Relaxed point defects in GaTeHgSb (Pmn21)

Each is one defect in a periodic cell, named by the atoms that it adds and removes. Nearby atoms may have rearranged, and its site needn't be the most stable one. Unless it was free, the lattice is the bulk crystal's, which may come from another functional.

One interstitial Te atom (Ga12Hg12Sb12Te13, charge -1, atomic moments summing to 0.6 μB), loosely relaxed in r2SCAN+rVV10:
49
Lattice="0 8.984 -6.3259 0 8.984 6.3259 13.185 0 0" pbc="T T T"
Sb 6.659 9.044 -5.54
Sb 2.182 9.99 -4.853
Sb 11.142 9.961 -4.88
Hg 5.129 11.946 -4.13
Te 7.803 11.008 -3.737
Ga 6.603 7.73 -3.248
Ga 2.212 7.921 -3.212
Ga 11.025 7.907 -3.207
Hg 11.076 11.997 -3.016
Hg 2.246 12.003 -2.943
Sb 4.434 8.106 -1.771
Sb 8.79 8.101 -1.777
Sb 0.03 8.038 -1.717
Te 0.051 3.354 -1.435
Te 4.424 3.452 -1.369
Te 8.818 3.409 -1.314
Te 0.048 12.399 -1.253
Te 8.85 12.469 -1.255
Te 4.523 12.422 -1.22
Ga 0.075 1.059 -0.142
Ga 8.984 1.097 -0.096
Ga 8.85 10.137 -0.056
Ga 4.409 1.211 0.022
Hg 0.097 5.924 -0.015
Ga 0.046 10.074 -0.034
Ga 4.473 10.107 -0.027
Hg 4.421 15.037 0.03
Hg 4.6 6.135 0.096
Hg 8.791 6.112 0.089
Hg 0.02 15.026 0.125
Hg 8.757 15.077 0.111
Sb 2.252 9.897 1.409
Sb 6.673 9.886 1.436
Sb 11.037 9.917 1.426
Te 2.284 5.537 1.73
Te 11.08 5.505 1.714
Te 6.59 14.376 1.817
Te 2.24 14.611 1.833
Te 10.999 14.594 1.839
Te 6.67 5.642 1.909
Ga 2.244 7.811 3.03
Ga 11.086 7.785 2.992
Ga 6.635 7.922 3.174
Hg 2.283 11.965 3.163
Hg 10.95 11.966 3.215
Hg 6.642 11.845 3.289
Sb 0.062 7.974 4.538
Sb 8.962 8.016 4.507
Sb 4.357 8.108 4.565

One interstitial Te atom (Ga12Hg12Sb12Te13, charge -3, atomic moments summing to 0.6 μB), relaxed in r2SCAN+rVV10:
49
Lattice="0 8.984 -6.3259 0 8.984 6.3259 13.185 0 0" pbc="T T T"
Sb 6.624 9.004 -5.588
Sb 11.12 9.94 -4.967
Sb 2.157 9.959 -4.88
Te 7.777 10.853 -3.591
Ga 6.612 7.747 -3.258
Ga 2.226 7.921 -3.213
Ga 11.011 7.927 -3.235
Hg 11.13 11.893 -3.01
Hg 2.209 11.918 -2.918
Sb 4.448 8.087 -1.759
Sb 8.798 8.159 -1.777
Sb 0.019 8.037 -1.741
Te 4.348 3.499 -1.479
Te 0.05 3.329 -1.427
Te 8.774 3.456 -1.336
Te 0.048 12.388 -1.173
Te 4.52 12.422 -1.22
Te 8.908 12.488 -1.24
Ga 0.062 1.001 -0.166
Ga 8.875 1.194 -0.006
Hg 0.149 5.941 -0.014
Ga 0.037 10.044 -0.023
Ga 4.481 10.105 -0.044
Ga 8.861 10.167 -0.028
Hg 4.41 15.065 -0.002
Hg 4.655 6.094 0.096
Hg 8.936 6.17 0.085
Hg 8.715 15.106 0.053
Hg 13.128 15.071 0.132
Ga 4.476 1.492 0.239
Sb 2.254 9.833 1.382
Sb 6.671 9.84 1.433
Sb 11.039 9.878 1.453
Te 11.159 5.431 1.746
Te 2.316 5.472 1.724
Te 6.566 14.363 1.8
Te 2.199 14.618 1.802
Te 6.768 5.626 1.885
Te 10.941 14.599 1.859
Hg 5.126 3.135 2.162
Ga 11.065 7.731 2.996
Ga 2.322 7.753 3.026
Hg 2.219 11.95 3.068
Ga 6.63 7.88 3.197
Hg 10.936 11.937 3.243
Hg 6.604 11.83 3.259
Sb 0.084 7.955 4.48
Sb 8.967 8.111 4.5
Sb 4.371 8.205 4.609

One interstitial Sb atom (Ga12Hg12Sb13Te12, charge +1), loosely relaxed in r2SCAN+rVV10:
49
Lattice="0 8.984 -6.3259 0 8.984 6.3259 13.185 0 0" pbc="T T T"
Sb 6.532 9.965 -5.027
Sb 11.041 9.954 -5.028
Sb 2.192 9.959 -4.856
Ga 6.504 7.9 -3.401
Ga 11.061 7.894 -3.398
Ga 2.188 7.84 -3.257
Hg 2.199 12.043 -3.112
Hg 6.47 11.643 -2.89
Hg 11.118 11.626 -2.889
Sb 8.781 8.446 -2.157
Sb 4.402 7.999 -1.802
Sb 13.162 7.991 -1.799
Te 8.814 3.221 -1.623
Te 0.07 3.407 -1.432
Te 4.345 3.408 -1.432
Te 8.794 12.406 -1.38
Te 0.072 12.307 -1.238
Te 4.324 12.312 -1.241
Hg 8.786 6.477 -0.42
Ga 0.083 1.143 -0.109
Ga 4.301 1.146 -0.106
Ga 8.786 1.059 -0.139
Ga 0.07 9.97 -0.064
Ga 4.331 9.977 -0.064
Ga 8.788 10.13 -0.101
Hg 4.5 5.967 -0.01
Hg 13.049 5.963 -0.001
Hg 4.465 15 0.055
Hg 8.788 14.957 0.06
Hg 13.105 15 0.054
Sb 8.782 4.521 1.29
Sb 11.003 9.845 1.325
Sb 6.581 9.856 1.333
Sb 2.201 9.808 1.464
Te 2.191 5.562 1.705
Te 2.193 14.579 1.707
Te 6.61 14.518 1.803
Te 10.963 14.514 1.804
Te 6.192 5.503 2.246
Te 11.363 5.495 2.251
Hg 2.213 12.005 3.048
Ga 2.197 7.774 3.129
Ga 6.582 7.948 3.133
Ga 10.99 7.947 3.135
Hg 11.155 11.843 3.133
Hg 6.467 11.856 3.146
Sb 0.01 8.047 4.599
Sb 4.379 8.049 4.601
Sb 8.784 7.978 4.579

One interstitial Sb atom (Ga12Hg12Sb13Te12, charge +3), loosely relaxed in r2SCAN+rVV10:
49
Lattice="0 8.984 -6.3259 0 8.984 6.3259 13.185 0 0" pbc="T T T"
Sb 2.2 9.906 -4.962
Sb 6.562 9.907 -4.983
Sb 11.023 9.902 -4.999
Ga 2.19 7.876 -3.269
Ga 6.55 7.852 -3.283
Ga 11.024 7.856 -3.297
Hg 2.195 11.882 -3.136
Hg 6.24 11.73 -2.939
Hg 11.332 11.703 -2.944
Sb 8.79 8.205 -1.926
Sb 4.386 8.058 -1.788
Sb 13.178 8.057 -1.787
Te 8.792 12.457 -1.457
Te 0.066 3.397 -1.423
Te 4.346 3.395 -1.419
Te 8.795 3.417 -1.4
Te 0.121 12.398 -1.249
Te 4.263 12.4 -1.24
Ga 8.789 1.05 -0.168
Ga 0.043 1.114 -0.155
Ga 4.361 1.113 -0.149
Hg 0.183 5.963 -0.091
Hg 4.164 5.963 -0.098
Hg 8.811 6.278 -0.101
Ga 0.018 10.044 -0.051
Ga 8.79 10.142 -0.141
Ga 4.373 10.042 -0.049
Hg 8.785 15.033 0.098
Hg 4.425 15.097 0.1
Hg 13.143 15.089 0.098
Sb 2.197 9.857 1.414
Sb 6.617 9.963 1.362
Sb 10.963 9.97 1.365
Te 6.542 5.608 1.695
Te 11.034 5.601 1.724
Sb 8.775 3.652 1.789
Te 2.181 5.531 1.845
Te 6.605 14.537 1.789
Te 10.966 14.535 1.788
Te 2.193 14.58 1.75
Ga 6.63 7.926 3.05
Ga 2.199 7.854 3.104
Ga 10.955 7.935 3.052
Hg 2.21 11.974 3.081
Hg 6.519 11.943 3.213
Hg 11.076 11.946 3.219
Sb 4.425 8.026 4.526
Sb 8.791 7.975 4.54
Sb 13.161 8.024 4.528

One interstitial Sb atom (Ga12Hg12Sb13Te12, charge -1), loosely relaxed in r2SCAN+rVV10:
49
Lattice="0 8.984 -6.3259 0 8.984 6.3259 13.185 0 0" pbc="T T T"
Sb 6.557 9.886 -5.134
Sb 11.022 9.914 -5.101
Sb 2.191 10.028 -5.05
Ga 2.189 7.957 -3.445
Ga 6.495 8.004 -3.302
Ga 11.077 7.98 -3.319
Hg 6.86 11.874 -3.34
Hg 10.798 11.843 -3.212
Hg 2.253 11.948 -3.088
Sb 8.813 13.427 -2.363
Sb 8.79 8.137 -1.951
Sb 0.075 8.157 -1.87
Sb 4.304 8.182 -1.875
Te 4.423 3.398 -1.478
Te 13.122 3.398 -1.5
Te 4.557 12.349 -1.498
Te 13.124 12.349 -1.476
Te 8.778 3.49 -1.422
Ga 0.02 1.096 -0.232
Ga 4.356 1.082 -0.236
Ga 8.8 1.132 -0.242
Hg 0.084 6.055 -0.188
Hg 4.287 6.092 -0.178
Ga 0.042 10.119 -0.105
Ga 4.401 10.129 -0.101
Hg 8.799 6.199 -0.028
Ga 8.811 9.829 0.008
Hg -0.001 14.88 0.008
Hg 4.444 14.853 0.017
Te 8.52 12.349 0.111
Hg 8.791 15.538 0.38
Sb 6.548 9.701 1.418
Sb 11.064 9.762 1.401
Sb 2.218 9.954 1.384
Te 6.469 5.621 1.502
Te 11.095 5.602 1.524
Te 2.19 5.528 1.654
Te 2.21 14.559 1.759
Te 11.036 14.628 1.848
Te 6.544 14.642 1.903
Ga 2.194 7.811 2.957
Ga 6.484 7.712 3.092
Ga 11.083 7.736 3.054
Hg 10.864 11.853 3.109
Hg 6.653 11.779 3.159
Hg 2.187 11.963 3.203
Sb 8.793 8.035 4.445
Sb 0.062 7.939 4.535
Sb 4.312 7.919 4.55

One interstitial Sb atom (Ga12Hg12Sb13Te12, charge -3), relaxed in r2SCAN+rVV10:
49
Lattice="0 8.984 -6.3259 0 8.984 6.3259 13.185 0 0" pbc="T T T"
Sb 10.944 9.005 -5.76
Sb 6.882 10.063 -5.075
Sb 2.252 9.934 -5.002
Ga 6.694 7.984 -3.395
Ga 2.191 7.898 -3.306
Ga 11.039 8.859 -3.168
Hg 2.095 12.023 -3.242
Hg 6.518 11.894 -3.093
Hg 11.034 11.304 -2.399
Sb 4.452 8.063 -1.936
Sb 8.837 8.12 -1.85
Sb 13.144 7.976 -1.832
Te 0.191 3.214 -1.713
Te 8.899 3.501 -1.635
Te 4.457 3.362 -1.448
Te 4.314 12.384 -1.392
Te 8.61 12.392 -1.179
Te 0.241 12.324 -1.104
Hg 12.456 5.791 -0.252
Ga 0.079 1.054 -0.227
Ga 4.414 10.044 -0.213
Ga 4.532 1.07 -0.124
Hg 4.183 6.036 -0.132
Hg 8.778 6.025 -0.096
Ga 0.093 9.919 -0.04
Ga 8.683 10.038 -0.046
Hg 8.893 15.131 -0.026
Hg 4.431 14.981 0.105
Hg 12.976 15.036 0.057
Ga 9.434 2.147 0.543
Sb 10.979 9.768 1.31
Sb 11.485 3.753 1.404
Sb 2.319 9.743 1.354
Sb 6.504 9.801 1.393
Te 1.963 5.541 1.533
Te 6.336 5.501 1.61
Te 2.169 14.582 1.734
Te 6.652 14.593 1.781
Te 10.95 14.604 1.886
Te 9.852 5.71 2.548
Hg 11.142 11.991 2.837
Ga 2.295 7.678 2.996
Ga 6.652 7.701 3.024
Hg 2.445 11.893 2.964
Hg 6.631 11.898 3.104
Ga 10.892 8.005 3.256
Sb 0.115 7.94 4.436
Sb 4.458 7.944 4.538
Sb 8.626 8.355 4.691

One interstitial Sb atom (Ga12Hg12Sb13Te12, charge +2, atomic moments summing to 0.6 μB), relaxed in r2SCAN+rVV10:
49
Lattice="0 8.984 -6.3259 0 8.984 6.3259 13.185 0 0" pbc="T T T"
Sb 6.548 9.945 -4.994
Sb 11.033 9.938 -4.997
Sb 2.196 9.93 -4.897
Ga 2.194 7.858 -3.259
Ga 6.533 7.893 -3.343
Ga 11.044 7.891 -3.344
Hg 2.196 11.995 -3.152
Hg 6.417 11.677 -2.893
Hg 11.174 11.675 -2.905
Sb 8.788 8.357 -2.017
Sb 4.397 8.043 -1.798
Sb 13.176 8.042 -1.795
Te 8.804 3.233 -1.594
Te 0.085 3.387 -1.398
Te 4.331 3.39 -1.394
Te 8.798 12.396 -1.413
Te 0.095 12.349 -1.261
Te 4.3 12.35 -1.261
Hg 8.775 6.27 -0.404
Ga 8.792 1.03 -0.117
Ga 0.061 1.101 -0.112
Ga 4.332 1.105 -0.105
Hg 4.375 5.972 -0.068
Hg 13.178 5.966 -0.072
Ga 0.055 10.019 -0.056
Ga 4.341 10.02 -0.058
Ga 8.791 10.156 -0.063
Hg 8.783 14.934 0.056
Hg 4.446 15.011 0.066
Hg 13.12 15.007 0.064
Sb 8.768 4.233 1.385
Sb 2.2 9.844 1.449
Sb 6.581 9.913 1.358
Sb 11.001 9.91 1.359
Te 2.185 5.563 1.748
Te 2.193 14.585 1.731
Te 6.607 14.54 1.801
Te 10.962 14.54 1.799
Te 6.273 5.54 2.082
Te 11.276 5.531 2.072
Ga 2.197 7.816 3.113
Ga 6.603 7.964 3.116
Ga 10.974 7.958 3.112
Hg 11.19 11.929 3.147
Hg 2.213 12.012 3.063
Hg 6.415 11.929 3.151
Sb -0.001 8.021 4.572
Sb 4.393 8.026 4.575
Sb 8.789 7.962 4.578

One interstitial Sb atom (Ga12Hg12Sb13Te12, charge -2, atomic moments summing to 0.6 μB), loosely relaxed in r2SCAN+rVV10:
49
Lattice="0 8.984 -6.3259 0 8.984 6.3259 13.185 0 0" pbc="T T T"
Sb 10.913 9.177 -5.612
Sb 6.839 10.137 -5.008
Sb 2.27 9.976 -4.948
Ga 6.724 8 -3.4
Ga 2.214 7.909 -3.306
Ga 11.014 7.911 -3.301
Hg 2.123 12.056 -3.161
Hg 6.53 11.938 -2.975
Hg 11.138 10.842 -2.88
Sb 4.475 8.063 -1.939
Sb 0.007 8.012 -1.809
Sb 8.826 8.1 -1.793
Te 8.822 3.546 -1.661
Te 0.238 3.227 -1.6
Te 4.453 3.394 -1.468
Te 8.864 12.346 -1.365
Te 0.034 12.31 -1.257
Te 4.314 12.417 -1.328
Ga 0.12 0.995 -0.189
Hg 12.542 5.881 -0.188
Ga 4.426 10.04 -0.213
Hg 8.772 15.045 -0.17
Ga 4.526 1.129 -0.101
Hg 4.199 6.048 -0.125
Ga 8.766 10.101 -0.056
Hg 8.577 6.036 -0.039
Ga 0.032 10.002 -0.044
Hg 13.107 14.953 0.021
Hg 4.424 15.069 0.084
Ga 9.304 2.281 0.573
Sb 2.288 9.761 1.303
Sb 6.554 9.812 1.344
Sb 11.419 3.873 1.355
Sb 10.987 9.861 1.386
Te 1.992 5.566 1.585
Te 6.308 5.532 1.707
Te 10.933 14.509 1.727
Te 2.194 14.581 1.745
Te 6.653 14.614 1.744
Te 9.85 5.796 2.558
Ga 2.288 7.745 3.005
Hg 2.418 11.867 2.964
Hg 6.577 11.914 3.038
Ga 6.695 7.779 3.062
Hg 11.163 11.973 3.089
Ga 10.888 8.061 3.293
Sb 0.097 7.933 4.467
Sb 4.467 8.035 4.529
Sb 8.658 8.42 4.777

One interstitial Sb atom (Ga12Hg12Sb13Te12, charge -4, atomic moments summing to 0.5 μB), relaxed in r2SCAN+rVV10:
49
Lattice="0 8.984 -6.3259 0 8.984 6.3259 13.185 0 0" pbc="T T T"
Sb 10.897 9.04 -5.742
Sb 6.878 9.988 -5.118
Sb 2.211 9.94 -5.022
Ga 6.664 7.962 -3.397
Ga 2.197 7.913 -3.327
Hg 2.091 11.992 -3.22
Ga 11.029 8.936 -3.147
Hg 6.512 11.806 -3.121
Hg 11.063 11.377 -2.413
Sb 13.155 7.999 -1.878
Sb 4.438 8.055 -1.928
Sb 8.825 8.101 -1.859
Te 0.165 3.262 -1.698
Te 8.945 3.446 -1.616
Te 4.422 3.338 -1.46
Te 4.331 12.373 -1.393
Te 8.593 12.371 -1.189
Te 0.263 12.352 -1.076
Ga 0.014 1.089 -0.219
Ga 4.424 10.04 -0.203
Ga 4.507 1.054 -0.106
Hg 12.516 5.931 -0.135
Hg 4.176 6.018 -0.14
Hg 8.746 5.981 -0.135
Ga 0.101 9.92 -0.077
Ga 8.671 10.017 -0.053
Hg 8.887 15.128 -0.035
Hg 4.46 14.991 0.086
Hg 12.971 15.107 0.075
Ga 9.436 2.246 0.713
Sb 2.315 9.73 1.339
Sb 10.988 9.753 1.285
Sb 11.56 3.794 1.358
Sb 6.506 9.779 1.411
Te 6.335 5.433 1.574
Te 2.003 5.529 1.58
Te 2.185 14.595 1.715
Te 6.651 14.559 1.792
Te 10.943 14.601 1.877
Te 9.85 5.712 2.518
Hg 11.148 11.981 2.809
Ga 6.685 7.637 2.996
Ga 2.31 7.683 3.009
Hg 2.381 11.88 2.957
Ga 10.888 7.99 3.237
Hg 6.659 11.857 3.165
Sb 0.112 7.976 4.427
Sb 4.478 7.95 4.515
Sb 8.624 8.362 4.686

One interstitial Hg atom (Ga12Hg13Sb12Te12, charge +2), loosely relaxed in r2SCAN+rVV10:
49
Lattice="0 8.984 -6.3259 0 8.984 6.3259 13.185 0 0" pbc="T T T"
Sb 6.54 9.996 -4.927
Sb 11.045 10.005 -4.928
Sb 2.199 10.079 -4.869
Ga 6.564 7.945 -3.285
Ga 2.199 7.967 -3.307
Ga 11.021 7.955 -3.291
Hg 6.515 11.841 -2.954
Hg 11.083 11.863 -2.966
Hg 2.204 12.025 -2.994
Sb 8.794 8.289 -1.858
Sb 0.024 8.138 -1.82
Sb 4.372 8.133 -1.819
Te 8.797 3.123 -1.539
Te 0.023 3.439 -1.403
Te 4.377 3.436 -1.403
Te 8.799 12.349 -1.335
Te 0.026 12.416 -1.243
Te 4.381 12.412 -1.244
Hg 8.822 5.755 -1.042
Hg 0.206 6.026 -0.178
Hg 4.188 6.022 -0.178
Ga 0.055 1.192 -0.06
Ga 4.342 1.191 -0.057
Ga 0.045 10.084 -0.055
Ga 4.357 10.082 -0.055
Ga 8.793 0.994 0.036
Hg 8.787 14.955 0.009
Ga 8.793 10.11 0.067
Hg 0.001 15.048 0.11
Hg 4.398 15.04 0.118
Sb 2.202 9.926 1.441
Sb 6.541 9.911 1.411
Sb 11.045 9.915 1.408
Te 2.192 5.608 1.839
Te 2.197 14.618 1.82
Te 6.622 14.611 1.808
Te 10.96 14.62 1.801
Hg 8.772 5.414 1.866
Te 6.117 5.58 1.98
Te 11.428 5.59 1.961
Ga 2.197 7.92 3.125
Hg 6.468 12.013 3.104
Hg 11.122 12.021 3.095
Ga 6.497 7.963 3.18
Ga 11.073 7.967 3.176
Hg 2.2 12.011 3.159
Sb 8.786 8.021 4.566
Sb 0.051 8.102 4.658
Sb 4.336 8.097 4.667

One interstitial Hg atom (Ga12Hg13Sb12Te12, charge +1, atomic moments summing to 0.5 μB), loosely relaxed in r2SCAN+rVV10:
49
Lattice="0 8.984 -6.3259 0 8.984 6.3259 13.185 0 0" pbc="T T T"
Sb 6.534 10.033 -4.967
Sb 11.047 10.036 -4.962
Sb 2.202 10.086 -4.834
Ga 6.534 7.959 -3.362
Ga 11.042 7.96 -3.36
Ga 2.197 7.938 -3.294
Hg 2.206 12.078 -2.997
Hg 6.543 11.799 -2.924
Hg 11.045 11.811 -2.926
Sb 8.787 8.328 -2.027
Sb 0.005 8.086 -1.823
Sb 4.387 8.08 -1.821
Te 8.801 3.184 -1.624
Te 0.028 3.466 -1.432
Te 4.376 3.469 -1.433
Te 8.794 12.354 -1.299
Te 0.026 12.379 -1.226
Te 4.381 12.376 -1.221
Hg 8.791 5.875 -0.926
Ga 0.081 1.238 -0.057
Ga 4.316 1.239 -0.064
Hg 0.01 6.035 -0.074
Hg 4.381 6.034 -0.064
Ga 0.052 10.037 -0.062
Ga 4.35 10.033 -0.062
Ga 8.792 1.099 -0.021
Ga 8.794 10.047 -0.016
Hg 8.786 14.98 0.034
Hg 4.408 15.052 0.081
Hg 13.175 15.052 0.074
Sb 2.202 9.887 1.445
Sb 6.558 9.854 1.375
Sb 11.031 9.854 1.374
Hg 8.784 5.446 1.77
Te 2.192 5.62 1.785
Te 2.196 14.616 1.782
Te 6.602 14.591 1.793
Te 10.979 14.596 1.788
Te 6.071 5.565 2.201
Te 11.499 5.567 2.19
Ga 2.197 7.883 3.133
Hg 6.463 11.942 3.082
Hg 2.204 12.007 3.125
Hg 11.134 11.952 3.07
Ga 6.516 7.98 3.215
Ga 11.062 7.98 3.217
Sb 8.788 8.052 4.602
Sb 0.062 8.141 4.668
Sb 4.332 8.137 4.669

One interstitial Ga atom (Ga13Hg12Sb12Te12, charge +3), relaxed in r2SCAN+rVV10:
49
Lattice="0 8.984 -6.3259 0 8.984 6.3259 13.185 0 0" pbc="T T T"
Sb 10.983 9.874 -4.967
Sb 2.231 9.902 -4.943
Sb 6.556 9.899 -4.941
Ga 2.225 7.865 -3.281
Ga 6.565 7.862 -3.277
Ga 10.99 7.86 -3.112
Hg 2.284 11.896 -3.132
Hg 6.514 11.899 -3.139
Hg 10.99 11.958 -3.057
Sb 4.394 8.049 -1.788
Sb 0.056 8.08 -1.782
Sb 8.736 8.076 -1.785
Te 0.048 12.376 -1.448
Te 4.399 12.382 -1.356
Te 8.746 12.371 -1.45
Te 8.823 3.365 -1.328
Te 13.162 3.376 -1.33
Te 4.412 3.441 -1.238
Ga 0.053 0.977 -0.102
Ga 4.394 1.038 -0.129
Ga 8.729 0.972 -0.102
Ga 0.033 10.121 -0.11
Ga 4.395 10.076 -0.099
Ga 8.761 10.116 -0.113
Hg 8.802 14.909 0.014
Hg 13.164 14.917 0.002
Hg 4.38 6.131 0.084
Hg 0.144 6.194 0.13
Hg 8.628 6.183 0.122
Hg 4.383 14.965 0.052
Ga 10.993 3.506 0.187
Sb 10.989 9.939 1.305
Sb 2.197 9.903 1.389
Sb 6.598 9.891 1.384
Te 2.236 5.536 1.815
Te 6.538 5.538 1.811
Te 10.98 5.67 1.788
Te 2.167 14.559 1.766
Te 6.605 14.559 1.765
Te 10.988 14.632 1.78
Hg 6.244 11.994 3.039
Hg 10.999 12.016 3.033
Ga 2.225 7.857 3.057
Ga 6.561 7.853 3.062
Hg 2.567 11.999 3.053
Ga 10.982 8.097 3.167
Sb 8.749 7.949 4.536
Sb 0.035 7.959 4.53
Sb 4.39 7.986 4.554

One interstitial Ga atom (Ga13Hg12Sb12Te12, charge +2, atomic moments summing to 0.7 μB), loosely relaxed in r2SCAN+rVV10:
49
Lattice="0 8.984 -6.3259 0 8.984 6.3259 13.185 0 0" pbc="T T T"
Sb 6.574 9.904 -4.965
Sb 11.012 9.9 -4.963
Sb 2.197 9.916 -4.949
Ga 2.189 7.882 -3.269
Ga 6.553 7.875 -3.261
Ga 11.02 7.869 -3.259
Hg 2.2 11.943 -3.176
Hg 6.503 11.898 -3.054
Hg 11.062 11.897 -3.054
Sb 8.785 8.147 -1.867
Sb 0.005 8.048 -1.772
Sb 4.379 8.054 -1.778
Te 0.041 3.402 -1.381
Te 4.357 3.398 -1.386
Te 8.793 3.364 -1.357
Te 0.036 12.379 -1.378
Te 4.355 12.381 -1.372
Te 8.787 12.397 -1.356
Ga 8.794 0.979 -0.139
Ga 0.024 1.102 -0.124
Ga 4.369 1.104 -0.12
Ga 0 10.077 -0.084
Ga 4.391 10.079 -0.082
Ga 8.792 10.093 -0.081
Hg 0.113 5.99 -0.02
Hg 4.274 5.987 -0.041
Hg 8.789 6.233 -0.009
Hg 4.411 15.015 0.048
Hg 8.778 14.987 0.074
Hg 13.165 15.002 0.05
Sb 2.197 9.932 1.386
Sb 6.599 9.946 1.39
Sb 10.984 9.946 1.394
Ga 8.781 3.536 1.578
Te 6.552 5.601 1.722
Te 11.018 5.604 1.724
Te 2.2 5.584 1.825
Te 2.197 14.574 1.757
Te 6.589 14.558 1.793
Te 10.978 14.559 1.786
Ga 2.2 7.909 3.079
Ga 6.59 7.897 3.065
Ga 10.997 7.896 3.07
Hg 2.194 11.988 3.14
Hg 6.519 11.965 3.213
Hg 11.068 11.969 3.211
Sb 8.792 7.946 4.52
Sb 4.402 8.029 4.548
Sb -0.001 8.021 4.553

Te in place of one Hg atom (Ga12Hg11Sb12Te13, charge +2), relaxed in r2SCAN+rVV10:
48
Lattice="0 8.984 -6.3259 0 8.984 6.3259 13.185 0 0" pbc="T T T"
Sb 2.236 9.963 -4.978
Sb 6.596 9.968 -4.953
Sb 10.955 9.97 -4.975
Ga 6.59 7.918 -3.288
Ga 2.206 8.018 -3.217
Ga 10.97 8.031 -3.209
Hg 2.383 12.002 -3.21
Hg 10.813 12.008 -3.205
Hg 6.604 11.979 -3.142
Sb 4.411 8.037 -1.771
Sb 8.764 8.038 -1.763
Sb 13.182 8.004 -1.768
Te 0.008 12.143 -1.639
Te 0.005 3.412 -1.389
Te 4.392 3.427 -1.409
Te 8.796 3.42 -1.417
Te 4.426 12.363 -1.349
Te 8.772 12.366 -1.343
Ga 4.425 1.12 -0.135
Ga 8.764 1.119 -0.134
Ga 0.001 10.021 -0.069
Ga 4.399 10.058 -0.069
Ga 8.776 10.061 -0.065
Hg 4.502 14.972 -0.064
Hg 8.683 14.977 -0.064
Ga 0.002 1.151 -0.043
Hg 4.417 6.003 0.02
Hg 8.764 5.99 0.012
Hg 13.183 5.989 0.057
Te 13.171 14.717 0.122
Sb 2.187 9.908 1.405
Sb 6.587 9.942 1.401
Sb 10.998 9.912 1.401
Te 2.215 5.588 1.754
Te 6.591 5.573 1.769
Te 10.965 5.59 1.752
Te 6.591 14.567 1.793
Te 2.336 14.643 1.874
Te 10.833 14.657 1.892
Ga 6.588 7.879 3.023
Ga 2.23 7.848 3.081
Ga 10.95 7.853 3.074
Hg 2.19 11.902 3.224
Hg 11.01 11.901 3.227
Hg 6.589 11.964 3.201
Sb 4.417 8.056 4.532
Sb 8.761 8.058 4.528
Sb 13.18 8.074 4.56

Te in place of one Hg atom (Ga12Hg11Sb12Te13, charge +1, atomic moments summing to 0.6 μB), loosely relaxed in r2SCAN+rVV10:
48
Lattice="0 8.984 -6.3259 0 8.984 6.3259 13.185 0 0" pbc="T T T"
Sb 2.197 9.914 -4.977
Sb 6.597 9.94 -4.951
Sb 10.99 9.926 -4.972
Ga 6.594 7.89 -3.283
Ga 2.23 7.957 -3.212
Ga 10.949 7.969 -3.207
Hg 2.214 11.927 -3.166
Hg 10.984 11.941 -3.162
Hg 6.6 11.982 -3.167
Sb 13.182 8.005 -1.786
Sb 4.424 8.058 -1.758
Sb 8.754 8.056 -1.748
Te 0.009 12.301 -1.46
Te 0.009 3.428 -1.395
Te 4.379 3.399 -1.377
Te 8.817 3.399 -1.397
Te 4.399 12.366 -1.416
Te 8.796 12.372 -1.416
Ga -0.001 1.125 -0.128
Ga 4.408 1.093 -0.106
Ga 8.782 1.099 -0.109
Ga 0.001 10.05 -0.123
Ga 4.423 10.098 -0.082
Ga 8.754 10.105 -0.082
Hg 4.452 14.955 -0.087
Hg 8.705 14.963 -0.103
Hg 4.39 6.01 0.017
Hg 8.784 5.994 0.012
Hg 13.182 6.015 0.062
Te -0.001 15.068 0.342
Sb 10.985 9.914 1.35
Sb 2.197 9.898 1.358
Sb 6.589 9.983 1.418
Te 6.59 14.57 1.743
Te 2.207 5.556 1.76
Te 6.588 5.59 1.759
Te 10.97 5.563 1.758
Te 2.414 14.568 1.95
Te 10.769 14.594 1.926
Ga 2.22 7.85 3.031
Ga 6.586 7.897 3.029
Ga 10.955 7.865 3.016
Hg 2.193 11.834 3.234
Hg 11.023 11.854 3.224
Hg 6.589 12.005 3.225
Sb 4.396 8.053 4.517
Sb 8.782 8.065 4.508
Sb 13.173 8.095 4.468

Te in place of one Ga atom (Ga11Hg12Sb12Te13, charge +1), relaxed in r2SCAN+rVV10:
48
Lattice="0 8.984 -6.3259 0 8.984 6.3259 13.185 0 0" pbc="T T T"
Sb 6.591 9.925 -4.913
Sb 2.361 9.841 -4.792
Sb 10.827 9.849 -4.797
Ga 6.593 7.857 -3.263
Ga 2.209 7.753 -3.172
Ga 10.973 7.759 -3.174
Hg 2.184 12.017 -3.161
Hg 10.993 12.02 -3.162
Hg 6.591 11.923 -3.081
Te 0.007 3.986 -1.83
Sb -0.001 8.07 -1.756
Sb 4.415 8.009 -1.747
Sb 8.769 8.009 -1.744
Te 4.388 3.398 -1.371
Te 8.798 3.39 -1.383
Te 4.371 12.367 -1.394
Te 8.81 12.363 -1.391
Te 13.183 12.399 -1.414
Te 0.004 1.22 -0.156
Ga 4.441 1.09 -0.136
Ga 8.74 1.089 -0.137
Ga 4.38 10.073 -0.098
Ga 8.802 10.071 -0.092
Ga 13.182 10.125 -0.11
Hg 4.471 14.993 -0.055
Hg 8.696 14.993 -0.056
Hg 8.748 5.968 0.049
Hg 4.441 5.986 0.066
Hg 13.181 6.129 0.127
Hg 13.18 14.839 0.235
Sb 2.183 9.927 1.382
Sb 11 9.932 1.386
Sb 6.589 9.968 1.357
Te 2.33 14.55 1.725
Te 10.844 14.557 1.723
Te 2.2 5.607 1.789
Te 6.597 5.558 1.827
Te 10.978 5.613 1.792
Te 6.585 14.544 1.778
Ga 6.592 7.915 2.991
Ga 2.216 7.908 3.083
Ga 10.966 7.913 3.085
Hg 2.236 11.939 3.179
Hg 6.586 11.95 3.208
Hg 10.965 11.951 3.178
Sb 8.75 8.05 4.511
Sb 4.431 8.051 4.511
Sb 13.182 7.76 4.571
